Relaxed point defects in Hf6C5N (C2/m)

Each is one defect in a periodic cell, named by the atoms that it adds and removes. Nearby atoms may have rearranged, and its site needn't be the most stable one. Unless it was free, the lattice is the bulk crystal's, which may come from another functional.

Ni in place of one Hf atom (C30Hf35N6Ni, net moment 2 μB), relaxed in r2SCAN:
72
Lattice="0 9.8078 0 -6.6071 -4.9039 -5.3389 -3.7711 0 10.6769" pbc="T T T"
Ni -5.757 -3.105 -4.129
Hf -5.658 -0.021 -4.008
Hf -5.656 3.296 -3.994
C -4.711 -1.619 -2.658
N -7.539 -0.014 -2.673
C -4.716 1.635 -2.666
C -7.539 3.275 -2.671
N -4.672 4.83 -2.605
Hf -6.589 -1.661 -1.368
Hf -6.585 4.913 -1.355
Hf -3.798 6.523 -1.364
Hf -3.776 -0.012 -1.33
Hf -6.593 1.635 -1.331
Hf -3.76 3.251 -1.32
C -8.492 -1.635 0.003
C -5.659 -0.003 0.003
C -8.491 1.632 -0.002
C -2.814 1.624 0.012
C -5.659 3.263 0.007
C -8.489 4.902 0.002
C -2.83 4.903 0.006
C -5.659 6.535 -0.015
C 0 6.545 0
C -2.829 8.17 0.001
Hf -7.549 -3.27 1.33
Hf -4.714 -1.638 1.324
Hf -7.542 -0.007 1.324
Hf -1.837 0.016 1.326
Hf -4.715 1.632 1.34
Hf -7.549 3.27 1.333
Hf -1.858 3.252 1.339
Hf -4.702 4.897 1.323
Hf -1.886 6.546 1.321
C -9.435 -3.266 2.684
C -6.605 -1.638 2.664
N -3.776 -0.003 2.675
C -6.605 1.637 2.674
C -0.963 1.639 2.683
C -3.775 3.266 2.672
N -6.604 4.901 2.667
C -3.772 6.542 2.669
Hf -8.493 -1.654 4.026
Hf -5.669 -0.003 4.015
Hf -8.5 1.641 4.009
Hf -2.822 1.638 4.006
Hf -5.665 3.269 4.012
Hf -8.514 4.923 4.047
Hf -2.831 4.902 4.012
Hf -5.661 6.54 4.006
Hf -2.82 8.174 4.002
C -4.717 -1.635 5.339
C -7.555 -0.011 5.342
C -4.717 1.633 5.341
C -7.555 3.28 5.345
C -4.718 4.903 5.339
C -7.532 6.542 5.321
Hf -6.647 -1.665 6.664
Hf -3.774 -0.005 6.671
Hf -6.605 1.634 6.684
Hf -3.78 3.269 6.676
Hf -6.638 4.911 6.678
Hf -3.78 6.541 6.667
N -5.659 -0.001 8.005
C -5.659 3.261 8.005
N -2.831 4.908 8.002
C -5.672 6.541 8.002
C -2.829 8.168 8.007
Hf -4.72 8.174 9.347
Hf -4.689 1.639 9.374
Hf -4.718 4.897 9.358
C -3.793 3.308 10.648
C -3.782 9.796 10.662

Ni in place of one C atom (C29Hf36N6Ni), relaxed in r2SCAN:
72
Lattice="0 9.8078 0 -6.6071 -4.9039 -5.3389 -3.7711 0 10.6769" pbc="T T T"
Hf -5.548 -3.267 -4.08
Hf -5.653 -0.008 -4.015
Hf -5.664 3.278 -4.008
Ni -7.547 -3.27 -2.669
C -4.706 -1.63 -2.671
N -7.547 0.027 -2.669
C -4.713 1.641 -2.669
C -7.546 3.258 -2.669
N -4.698 4.896 -2.672
Hf -3.763 3.26 -1.352
Hf -6.551 -1.543 -1.257
Hf -3.771 0.012 -1.35
Hf -6.607 1.641 -1.338
Hf -3.783 6.544 -1.342
Hf -6.552 4.817 -1.248
C -8.494 -1.627 0.012
C -2.828 -1.63 -0.002
C -5.66 0.003 0.001
C -8.487 1.635 0.005
C -2.831 1.635 -0.004
C -5.658 3.274 0.004
C -8.493 4.899 0.012
C -2.826 4.906 0
C -5.655 6.539 0.006
Hf -7.554 -3.262 1.324
Hf -1.934 -0.087 1.25
Hf -7.553 0.014 1.339
Hf -4.702 1.64 1.345
Hf -7.558 3.251 1.342
Hf -1.935 3.361 1.259
Hf -1.879 6.545 1.34
Hf -4.723 -1.644 1.354
Hf -4.715 4.916 1.352
C -9.432 -3.264 2.67
C -6.601 -1.636 2.677
N -9.432 -0.002 2.67
N -3.788 -0.008 2.673
C -6.603 1.639 2.672
C -9.432 3.269 2.67
C -3.78 3.274 2.673
N -6.598 4.904 2.679
C -3.773 6.545 2.671
Hf -8.483 -1.629 3.99
Hf -5.683 -0.01 4.009
Hf -8.48 1.641 4.014
Hf -5.675 3.28 4.002
Hf -8.487 4.897 3.993
Hf -2.833 4.896 4.017
Hf -5.646 6.547 4.008
Hf -2.822 8.182 4.01
Hf -2.938 1.637 4.083
C -10.37 -1.627 5.329
C -7.544 0.008 5.34
C -4.715 1.634 5.344
C -7.543 3.267 5.338
C -10.371 4.899 5.328
C -4.713 4.912 5.339
C -7.542 6.538 5.335
C -4.713 8.171 5.341
Hf -6.582 -1.623 6.678
Hf -3.77 -0.007 6.686
Hf -6.611 1.643 6.671
Hf -3.774 3.275 6.689
Hf -6.574 4.894 6.669
Hf -3.777 6.545 6.665
N -5.659 0 7.999
C -5.656 3.268 8.002
C -5.654 6.542 8.007
Hf -4.703 4.918 9.34
Hf -4.698 8.155 9.336
Hf -4.703 1.641 9.355
C -3.77 6.539 10.673

Ni in place of one N atom (C30Hf36N5Ni), relaxed in r2SCAN:
72
Lattice="0 9.8078 0 -6.6071 -4.9039 -5.3389 -3.7711 0 10.6769" pbc="T T T"
Hf -5.551 0.002 -4.086
Hf -5.666 -3.254 -4.008
Hf -5.666 3.258 -4.008
C -7.546 -3.286 -2.668
C -4.698 -1.645 -2.672
Ni -7.547 0.001 -2.668
C -4.698 1.649 -2.672
C -7.546 3.29 -2.669
N -4.709 4.906 -2.671
Hf -3.762 3.281 -1.353
Hf -3.762 6.531 -1.353
Hf -6.548 -1.724 -1.251
Hf -3.796 0.002 -1.341
Hf -6.549 1.728 -1.252
Hf -6.614 4.906 -1.328
C -8.497 -1.643 0.023
C -2.827 -1.627 -0.003
C -5.647 0.002 0.015
C -8.497 1.647 0.023
C -2.828 1.631 -0.003
C -5.658 3.277 0.005
C -8.487 4.906 0.007
C -2.839 4.906 -0.013
C -5.658 6.535 0.005
Hf -7.555 -3.277 1.347
Hf -7.549 0.002 1.323
Hf -1.872 0.002 1.33
Hf -1.937 3.18 1.253
Hf -7.555 3.281 1.347
Hf -4.689 4.906 1.344
Hf -1.937 6.632 1.253
Hf -4.723 -1.623 1.355
Hf -4.723 1.627 1.355
C -9.432 -3.266 2.67
C -6.599 -1.636 2.678
N -9.432 0.002 2.67
N -3.777 0.002 2.673
C -6.599 1.64 2.678
C -9.432 3.27 2.67
C -3.788 3.259 2.674
N -6.605 4.906 2.677
C -3.788 6.553 2.674
Hf -8.483 -1.645 3.991
Hf -5.651 0.002 4.009
Hf -8.483 1.648 3.991
Hf -2.82 1.65 4.01
Hf -5.674 3.256 4.005
Hf -8.491 4.906 4.019
Hf -5.674 6.556 4.005
Hf -2.82 8.161 4.01
Hf -2.935 4.906 4.088
C -10.367 -1.643 5.317
C -4.713 -1.627 5.341
C -7.539 0.002 5.33
C -10.367 1.647 5.317
C -4.713 1.631 5.342
C -7.544 3.277 5.337
C -4.718 4.906 5.349
C -7.543 6.535 5.338
Hf -6.583 -1.648 6.673
Hf -3.766 0.002 6.66
Hf -6.583 1.652 6.673
Hf -3.774 3.259 6.688
Hf -6.606 4.906 6.67
Hf -3.774 6.553 6.688
N -5.653 0.002 8.003
C -5.657 3.268 8.001
C -5.658 6.544 8.001
Hf -4.702 1.627 9.332
Hf -4.702 8.185 9.332
Hf -4.708 4.906 9.357
C -3.77 0.002 10.671
